Relaxed surfaces of SrCrO4 (I41/a)

Miller indices refer to the conventional cell with roughly a = 5.2 Å, c = 11.8 Å. A slab's termination, or an adsorbate's site, needn't be the most stable one. Unless it was free, the lattice is the bulk crystal's, which may come from another functional.

A (001) slab (4 Cr, 16 O and 4 Sr atoms), relaxed in r2SCAN:
24
Lattice="5.1889 0 0 0 5.1889 0 0 0 26.4792" pbc="T T F"
O 1.948 2.71 7.714
O 3.241 5.073 7.714
Cr 2.594 3.892 8.63
Sr 0 1.297 8.692
O 3.831 3.256 9.54
O 1.358 4.527 9.54
O 3.838 0.723 10.793
O 1.351 1.872 10.793
Cr 2.594 1.297 11.705
Sr 0 3.892 11.685
O 2.03 0.061 12.624
O 3.158 2.534 12.624
O 4.625 0.061 13.855
O 0.564 2.534 13.855
Cr 0 1.297 14.774
Sr 2.594 3.892 14.795
O 1.244 0.723 15.686
O 3.945 1.872 15.686
O 1.236 3.256 16.94
O 3.953 4.527 16.94
Sr 2.594 1.297 17.787
Cr 0 3.892 17.849
O 4.542 2.71 18.765
O 0.647 5.073 18.765

A (123) slab (12 Cr, 48 O and 12 Sr atoms), relaxed in r2SCAN:
72
Lattice="7.1718 0 0 -1.8771 11.4498 0 0 0 27.4747" pbc="T T F"
O 0.517 1.31 7.27
O 4.699 3.729 7.493
O 3.945 1.298 8.121
O 4.6 10.594 8.408
Sr -0.137 3.621 8.49
Cr 0.359 0.4 8.584
Cr 3.864 2.85 8.568
O 2.298 3.336 8.826
O -0.116 11.141 9.099
O 5.965 5.857 9.368
Sr 2.377 10.801 9.538
O 6.928 1.427 9.74
O 3.875 7.935 9.74
O 2.102 5.966 9.915
O 1.323 8.558 9.882
O 4.637 3.028 10.034
Sr -1.136 9.02 10.116
Cr 2.469 7.465 10.398
Cr 6.188 5.624 10.949
O 0.017 4.283 11.066
Sr 2.604 3.959 11.388
O 4.109 10.307 11.373
O -0.356 6.999 11.578
O 3.983 0.735 11.702
O 4.768 5.338 11.737
O 0.18 10.391 11.935
O 1.522 1.635 12.049
Sr 6.118 2.095 11.999
O 2.602 7.487 12.053
Cr 2.556 0.424 12.452
Cr 4.299 10.117 12.992
O 5.336 8.857 13.215
O 4.116 3.086 13.392
O 6.769 0.079 13.578
Sr 0.722 8.329 13.556
O 2.067 5.124 13.705
O 2.891 9.798 13.77
O 0.066 3.393 13.897
Sr 4.236 6.593 13.919
O 2.719 0.386 14.083
O -0.378 6.065 14.26
Cr 0.659 4.805 14.483
Cr 4.279 3.048 15.023
O 5.313 1.837 15.425
O 2.356 7.435 15.422
Sr 0.717 1.377 15.476
O 4.778 4.531 15.54
O 0.19 9.584 15.738
O 2.852 2.737 15.773
O 5.314 7.923 15.896
O 0.849 4.614 16.101
Sr 2.354 10.963 16.086
O 4.94 10.639 16.409
Cr -1.23 9.298 16.526
Cr 2.489 7.457 17.077
O 2.198 0.445 17.441
Sr 6.093 5.902 17.359
O 3.635 6.364 17.593
O 2.856 8.956 17.56
O -0.093 2.045 17.735
O 1.083 6.987 17.735
Sr 2.581 4.12 17.937
O -1.007 9.065 18.106
O 5.074 3.781 18.376
O 4.537 0.136 18.648
Cr 2.971 0.622 18.907
Cr 6.476 3.072 18.89
Sr 5.095 11.301 18.984
O 0.358 4.327 19.066
O 2.89 2.175 19.354
O 0.259 11.193 19.982
O 6.318 2.162 20.204

A (112) slab (8 Cr, 32 O and 8 Sr atoms), relaxed in r2SCAN:
48
Lattice="7.1718 0 0 0 7.3382 0 0 0 27.9826" pbc="T T F"
O 5.079 6.836 7.716
O 1.411 7.067 8.314
O 3.201 1.688 8.659
O 0.649 2.258 9.029
O 6.31 4.945 9.122
Cr 1.791 1.046 9.176
Cr 5.299 6.282 9.177
Sr 1.595 4.695 9.349
Sr 5.351 2.563 9.499
O 3.845 5.767 9.803
O 5.884 0.174 10.138
O 1.899 0.565 10.763
O 3.255 3.341 10.935
O 6.626 3.261 11.563
O 1.296 5.168 11.804
Sr 3.502 6.441 12.309
Sr 7.105 0.832 12.386
O 4.54 1.515 12.353
Cr 7.068 4.578 12.443
O 5.968 5.782 12.353
Cr 3.464 2.765 12.453
O 2.058 2.227 13.112
O 4.022 3.999 13.379
O 0.053 4.138 14.01
O 1.488 6.869 13.973
O 4.69 7.008 14.604
O 6.654 1.442 14.87
Cr 5.249 0.904 15.53
Cr 1.645 6.429 15.54
O 4.172 2.154 15.63
Sr 1.607 2.837 15.597
O 2.744 5.225 15.629
Sr 5.21 4.566 15.674
O 0.245 5.839 16.179
O 2.086 0.408 16.42
O 5.457 0.328 17.048
O 6.813 3.105 17.219
O 2.828 3.495 17.845
O 4.867 5.24 18.179
Sr 3.362 1.106 18.484
Sr 7.117 6.312 18.633
Cr 6.921 2.623 18.806
Cr 3.413 4.725 18.805
O 2.402 6.062 18.861
O 0.891 1.412 18.953
O 5.511 1.981 19.323
O 0.129 3.94 19.669
O 3.633 4.171 20.266

A (101) slab (6 Cr, 24 O and 6 Sr atoms), relaxed in r2SCAN:
36
Lattice="5.1889 0 0 -2.5944 6.686 0 0 0 28.5513" pbc="T T F"
O 2.934 2.144 7.846
O -0.986 4.475 7.922
Sr 1.341 0.222 8.191
O 1.553 5.856 8.509
Cr 3.918 3.092 8.734
O 0.156 2.267 8.988
Cr 1.324 6.095 10.098
O 2.768 0.563 10.198
O 3.268 3.461 10.212
O -2.422 6.597 10.745
O 0.752 4.772 10.892
Sr 1.265 2.284 11.298
Sr -1.297 5.044 12.463
O 2.604 0.579 12.891
O -0.806 2.556 12.855
O 1.804 3.731 13.341
Cr 3.877 1.226 13.683
O -0.053 0.177 13.771
O 0.053 5.141 14.78
Cr 1.312 4.092 14.868
O 3.385 1.587 15.21
O 0.806 2.762 15.696
O 2.585 4.74 15.661
Sr 1.297 0.275 16.088
Sr 3.924 3.035 17.253
O 4.437 0.546 17.66
O -0.173 5.407 17.806
O 1.921 1.857 18.339
O 2.421 4.755 18.353
Cr 1.271 5.909 18.453
O -0.156 3.051 19.563
Cr 1.271 2.226 19.818
O 1.041 6.148 20.042
Sr -1.341 5.097 20.36
O 0.986 0.843 20.629
O 2.255 3.174 20.706
